Relaxed point defects in Hf3Pt12In (P4/mmm)

Each is one defect in a periodic cell, named by the atoms that it adds and removes. Nearby atoms may have rearranged, and its site needn't be the most stable one. Unless it was free, the lattice is the bulk crystal's, which may come from another functional.

One Hf vacancy (Hf14In5Pt60), relaxed in r2SCAN:
79
Lattice="-4.0096 -8.0192 0 -8.0192 4.0096 0 4.0096 0 -16.0262" pbc="T T T"
Pt 0.001 -6.03 -14.058
Pt -6.031 -4.01 -14.058
Pt 2.021 0.001 -14.058
Pt -4.01 2.02 -14.057
Pt -4.01 -6.014 -14.036
Pt -2.004 -4.011 -14.041
Pt -4.011 -2.006 -14.041
Pt 0.001 -2.004 -14.041
Pt -6.015 0 -14.037
Pt -2.006 0.001 -14.041
Pt -2.007 -6.013 -12.053
Pt -6.013 -2.003 -12.052
Pt -2.004 -2.005 -12.05
Pt 2.003 -2.007 -12.052
Pt -2.003 2.003 -12.053
Hf -8.019 -4.01 -12.035
Hf -4.037 -4.007 -12.032
Hf -0.003 -4.038 -12.032
Hf -4.007 0.027 -12.032
Hf 0.027 -0.003 -12.032
Pt -4.01 -6.014 -10.083
Pt -6.017 -4.009 -10.079
Pt -2.008 -4.009 -10.083
Pt -8.02 -2.006 -10.079
Pt -4.01 -2.003 -10.083
Pt -0.001 -2.007 -10.084
Pt -6.015 0 -10.082
Pt -2.004 -0.001 -10.084
Pt 2.006 0 -10.08
Pt -4.01 2.006 -10.078
Pt -2.005 -6.014 -8.013
In -8.019 -4.009 -8.005
In -4.01 -4.009 -8.013
In 0 -4.01 -8.013
Pt -6.014 -2.005 -8.011
Pt -2.005 -2.005 -8.015
In -4.009 -0.001 -8.013
In 0 -0.001 -8.021
Pt -6.015 2.004 -8.013
Pt -2.005 2.005 -8.013
Pt -4.01 -6.016 -5.948
Pt -10.025 -4.009 -5.946
Pt -6.015 -4.009 -5.942
Pt -2.004 -4.01 -5.944
Pt -8.019 -2.002 -5.942
Pt -4.009 -2.007 -5.943
Pt 0.001 -2.003 -5.948
Pt -6.011 0 -5.943
Pt -2.003 0 -5.947
Pt -4.009 2.004 -5.944
Pt -6.016 -6.013 -3.974
Hf -8.047 -4.007 -3.994
Hf -4.012 -4.037 -3.994
Pt -10.023 -2.003 -3.974
Pt -6.015 -2.005 -3.976
Pt -2.007 -2.007 -3.974
Hf -8.017 0.028 -3.994
Hf -3.982 -0.003 -3.994
Hf 0 0 -3.991
Pt -6.012 2.003 -3.974
Pt -4.009 -6.03 -1.969
Pt -10.04 -4.01 -1.968
Pt -6.014 -4.011 -1.985
Pt -2.005 -4.01 -1.99
Pt -8.02 -2.006 -1.986
Pt -4.008 -2.004 -1.985
Pt -6.015 0.001 -1.985
Pt -1.989 0.001 -1.968
Pt -8.02 2.021 -1.969
Pt -4.01 2.005 -1.99
Pt -6 -6.026 0
Hf -8.021 -4.038 0
Hf -3.981 -4.011 0
Pt -10.036 -2.02 0
Pt -6.014 -2.005 0
Pt -1.993 -1.99 0
Hf -8.047 0.002 0
Hf -4.008 0.028 0
Pt -6.029 2.017 0
